Relaxed surfaces of Pt7InGe2 (I4/mmm)

Miller indices refer to the conventional cell with roughly a = 4.1 Å, c = 20.3 Å. A slab's termination, or an adsorbate's site, needn't be the most stable one. Unless it was free, the lattice is the bulk crystal's, which may come from another functional.

A (001) slab (4 Ge, 2 In and 14 Pt atoms), relaxed in RPBE with the first 11 atoms held:
20
Lattice="5.8025 0 0 0 5.8025 0 0 0 24.537" pbc="T T F"
Ge 0 0 6.183
Pt 1.493 1.494 7.493
Pt 4.309 1.494 7.493
Pt 1.493 4.309 7.493
Pt 4.309 4.309 7.493
Ge 2.901 0 9.028
Ge 0 2.901 9.028
Pt 1.451 1.451 10.511
Pt 4.352 1.451 10.511
Pt 1.451 4.352 10.511
Pt 4.352 4.352 10.511
Pt 2.901 0 12.538
In 0 0 12.56
Pt 0 2.901 12.613
In 2.901 2.901 12.56
Pt 1.536 1.364 14.593
Pt 4.266 1.364 14.593
Pt 1.536 4.439 14.593
Pt 4.266 4.439 14.593
Ge 0 2.901 15.716

A (001) slab (4 Ge, 2 In and 14 Pt atoms), relaxed in RPBE with the first 9 atoms held:
20
Lattice="5.8025 0 0 0 5.8025 0 0 0 24.537" pbc="T T F"
Ge 0 2.901 6.315
Pt 1.533 1.367 7.437
Pt 4.27 1.367 7.437
Pt 1.533 4.436 7.437
Pt 4.27 4.436 7.437
In 0 0 9.465
Pt 2.901 0 9.465
Pt 0 2.901 9.465
In 2.901 2.901 9.465
Pt 1.445 1.457 11.506
Pt 4.358 1.457 11.506
Pt 1.445 4.346 11.506
Pt 4.358 4.346 11.506
Ge 2.901 0 13.058
Ge 0 2.901 13.089
Pt 1.497 1.491 14.575
Pt 4.305 1.491 14.575
Pt 1.497 4.312 14.575
Pt 4.305 4.312 14.575
Ge 0 0 15.895

A (001) slab with H added as an adsorbate (8 Ge, 1 H, 4 In and 28 Pt atoms), relaxed in RPBE with the first 22 atoms held:
41
Lattice="5.8025 5.8025 0 -5.8025 5.8025 0 0 0 24.537" pbc="T T F"
Ge 0 0 6.183
Ge 0 5.803 6.183
Pt -1.493 1.494 7.493
Pt 1.493 1.494 7.493
Pt -4.309 4.309 7.493
Pt -1.493 4.309 7.493
Pt 1.493 4.309 7.493
Pt 4.309 4.309 7.493
Pt -1.493 7.296 7.493
Pt 1.493 7.296 7.493
Ge 0 2.901 9.028
Ge -2.901 5.803 9.028
Ge 2.901 5.803 9.028
Ge 0 8.704 9.028
Pt -1.451 1.451 10.511
Pt 1.451 1.451 10.511
Pt -4.352 4.352 10.511
Pt -1.451 4.352 10.511
Pt 1.451 4.352 10.511
Pt 4.352 4.352 10.511
Pt -1.451 7.253 10.511
Pt 1.451 7.253 10.511
Pt -2.901 5.832 12.537
Pt 2.902 5.798 12.542
In -2.901 2.904 12.557
Pt 0.01 2.876 12.608
In 2.901 2.904 12.583
In 0 5.792 12.567
Pt -0.011 8.68 12.608
In 0 11.595 12.567
Pt -4.27 4.444 14.567
Pt -1.539 4.439 14.567
Pt 1.523 4.443 14.599
Pt 4.274 4.436 14.6
Pt 1.53 7.182 14.581
Pt 4.278 7.176 14.584
Pt -4.302 7.206 14.656
Pt -1.495 7.2 14.656
H -2.899 6.879 15.655
Ge -0.041 2.944 15.773
Ge 0.042 8.744 15.773

A (001) slab with H added as an adsorbate (8 Ge, 1 H, 4 In and 28 Pt atoms), relaxed in RPBE with the first 18 atoms held:
41
Lattice="5.8025 5.8025 0 -5.8025 5.8025 0 0 0 24.537" pbc="T T F"
Ge 0 2.901 6.315
Ge 0 8.704 6.315
Pt -4.27 4.436 7.437
Pt -1.533 4.436 7.437
Pt 1.533 4.436 7.437
Pt 4.27 4.436 7.437
Pt -4.27 7.169 7.437
Pt -1.533 7.169 7.437
Pt 1.533 7.169 7.437
Pt 4.27 7.169 7.437
In 0 0 9.465
In -2.901 2.901 9.465
Pt 0 2.901 9.465
In 2.901 2.901 9.465
Pt -2.901 5.803 9.465
In 0 5.803 9.465
Pt 2.901 5.803 9.465
Pt 0 8.704 9.465
Pt -1.435 1.46 11.507
Pt 1.445 1.458 11.535
Pt -1.435 4.343 11.507
Pt 1.445 4.344 11.535
Pt -1.447 7.265 11.507
Pt 1.45 7.262 11.494
Pt -1.446 10.143 11.507
Pt 1.45 10.145 11.494
Ge -2.885 5.802 13.043
Ge 2.918 5.803 13.043
Ge 0.02 2.901 13.115
Ge 0.01 8.704 13.079
Pt -4.313 4.337 14.554
Pt -1.489 4.322 14.575
Pt -1.477 7.289 14.58
Pt 1.49 7.269 14.555
Pt 4.314 7.283 14.575
Pt -1.477 10.118 14.58
Pt 1.528 4.33 14.66
Pt -4.274 7.276 14.661
H 1.928 2.901 15.605
Ge -0.014 5.827 15.936
Ge -0.015 11.581 15.935

A (001) slab with H added as an adsorbate (8 Ge, 1 H, 4 In and 28 Pt atoms), relaxed in RPBE with the first 22 atoms held:
41
Lattice="5.8025 5.8025 0 -5.8025 5.8025 0 0 0 24.537" pbc="T T F"
Ge 0 0 6.183
Ge 0 5.803 6.183
Pt -1.493 1.494 7.493
Pt 1.493 1.494 7.493
Pt -4.309 4.309 7.493
Pt -1.493 4.309 7.493
Pt 1.493 4.309 7.493
Pt 4.309 4.309 7.493
Pt -1.493 7.296 7.493
Pt 1.493 7.296 7.493
Ge 0 2.901 9.028
Ge -2.901 5.803 9.028
Ge 2.901 5.803 9.028
Ge 0 8.704 9.028
Pt -1.451 1.451 10.511
Pt 1.451 1.451 10.511
Pt -4.352 4.352 10.511
Pt -1.451 4.352 10.511
Pt 1.451 4.352 10.511
Pt 4.352 4.352 10.511
Pt -1.451 7.253 10.511
Pt 1.451 7.253 10.511
Pt -2.901 5.803 12.506
Pt 2.901 5.803 12.545
Pt 0 2.901 12.621
In 2.901 2.905 12.566
In 0.003 5.803 12.576
In 5.799 5.803 12.576
Pt 0 8.704 12.621
In 2.901 8.7 12.566
Pt -4.273 4.425 14.607
Pt -1.529 4.425 14.607
Pt 1.532 4.431 14.599
Pt 4.27 4.431 14.599
Pt -4.273 7.18 14.607
Pt -1.529 7.18 14.607
Pt 1.532 7.174 14.599
Pt 4.27 7.174 14.599
H -2.901 5.803 15.2
Ge 0 2.901 15.767
Ge 0 8.704 15.767

A (001) slab with H added as an adsorbate (8 Ge, 1 H, 4 In and 28 Pt atoms), relaxed in RPBE with the first 22 atoms held:
41
Lattice="5.8025 5.8025 0 -5.8025 5.8025 0 0 0 24.537" pbc="T T F"
Ge 0 0 6.183
Ge 0 5.803 6.183
Pt -1.493 1.494 7.493
Pt 1.493 1.494 7.493
Pt -4.309 4.309 7.493
Pt -1.493 4.309 7.493
Pt 1.493 4.309 7.493
Pt 4.309 4.309 7.493
Pt -1.493 7.296 7.493
Pt 1.493 7.296 7.493
Ge 0 2.901 9.028
Ge -2.901 5.803 9.028
Ge 2.901 5.803 9.028
Ge 0 8.704 9.028
Pt -1.451 1.451 10.511
Pt 1.451 1.451 10.511
Pt -4.352 4.352 10.511
Pt -1.451 4.352 10.511
Pt 1.451 4.352 10.511
Pt 4.352 4.352 10.511
Pt -1.451 7.253 10.511
Pt 1.451 7.253 10.511
Pt -2.901 5.803 12.543
Pt 2.901 5.803 12.543
Pt 0 2.901 12.582
In 0 5.814 12.564
In -2.889 8.704 12.566
Pt 0 8.704 12.631
In 2.889 8.704 12.566
In 0 11.593 12.564
Pt -1.479 4.382 14.58
Pt 1.479 4.382 14.58
Pt -4.231 4.475 14.612
Pt 4.231 4.475 14.612
Pt -1.571 7.13 14.612
Pt 1.571 7.13 14.612
Pt -4.324 7.223 14.58
Pt 4.324 7.223 14.58
Ge 0 8.704 15.629
Ge 0 2.901 15.916
H 0 2.901 17.474

A (001) slab with O2H added as an adsorbate (8 Ge, 1 H, 4 In, 2 O and 28 Pt atoms), relaxed in RPBE with the first 22 atoms held:
43
Lattice="5.8025 5.8025 0 -5.8025 5.8025 0 0 0 24.537" pbc="T T F"
Ge 0 0 6.183
Ge 0 5.803 6.183
Pt -1.493 1.494 7.493
Pt 1.493 1.494 7.493
Pt -4.309 4.309 7.493
Pt -1.493 4.309 7.493
Pt 1.493 4.309 7.493
Pt 4.309 4.309 7.493
Pt -1.493 7.296 7.493
Pt 1.493 7.296 7.493
Ge 0 2.901 9.028
Ge -2.901 5.803 9.028
Ge 2.901 5.803 9.028
Ge 0 8.704 9.028
Pt -1.451 1.451 10.511
Pt 1.451 1.451 10.511
Pt -4.352 4.352 10.511
Pt -1.451 4.352 10.511
Pt 1.451 4.352 10.511
Pt 4.352 4.352 10.511
Pt -1.451 7.253 10.511
Pt 1.451 7.253 10.511
Pt -2.901 5.801 12.545
Pt 2.901 5.802 12.542
Pt -0.001 2.902 12.59
In -0.002 5.815 12.561
In -2.893 8.702 12.566
Pt -0.001 8.704 12.618
In 2.892 8.705 12.567
In 0.001 11.593 12.56
Pt -1.491 4.399 14.585
Pt 1.489 4.401 14.577
Pt -4.243 4.462 14.604
Pt 4.243 4.461 14.597
Pt -1.562 7.144 14.6
Pt 1.561 7.145 14.597
Pt -4.318 7.206 14.584
Pt 4.316 7.204 14.578
Ge -0.001 8.703 15.654
Ge 0.002 2.907 15.872
O 0.014 2.775 17.727
O -0.303 4.11 18.283
H -1.194 3.931 18.642

A (001) slab with O2H added as an adsorbate (8 Ge, 1 H, 4 In, 2 O and 28 Pt atoms), relaxed in RPBE with the first 18 atoms held:
43
Lattice="5.8025 5.8025 0 -5.8025 5.8025 0 0 0 24.537" pbc="T T F"
Ge 0 2.901 6.315
Ge 0 8.704 6.315
Pt -4.27 4.436 7.437
Pt -1.533 4.436 7.437
Pt 1.533 4.436 7.437
Pt 4.27 4.436 7.437
Pt -4.27 7.169 7.437
Pt -1.533 7.169 7.437
Pt 1.533 7.169 7.437
Pt 4.27 7.169 7.437
In 0 0 9.465
In -2.901 2.901 9.465
Pt 0 2.901 9.465
In 2.901 2.901 9.465
Pt -2.901 5.803 9.465
In 0 5.803 9.465
Pt 2.901 5.803 9.465
Pt 0 8.704 9.465
Pt -1.449 1.461 11.492
Pt 1.448 1.46 11.489
Pt -1.439 4.349 11.526
Pt 1.439 4.35 11.526
Pt -1.439 7.255 11.525
Pt 1.439 7.254 11.527
Pt -1.447 10.146 11.489
Pt 1.449 10.144 11.491
Ge 0 2.846 13.109
Ge -2.954 5.803 13.066
Ge 2.954 5.802 13.068
Ge 0 8.757 13.107
Pt -1.488 4.324 14.543
Pt 1.486 4.326 14.546
Pt -1.486 7.279 14.544
Pt 1.486 7.278 14.547
Pt -4.276 4.287 14.649
Pt 4.273 4.286 14.645
Pt -4.272 7.319 14.645
Pt 4.274 7.314 14.653
Ge -5.799 5.804 15.868
Ge -0.004 5.8 15.912
O 0.064 11.506 17.728
O -0.637 1.08 18.276
H 4.364 6.45 18.632
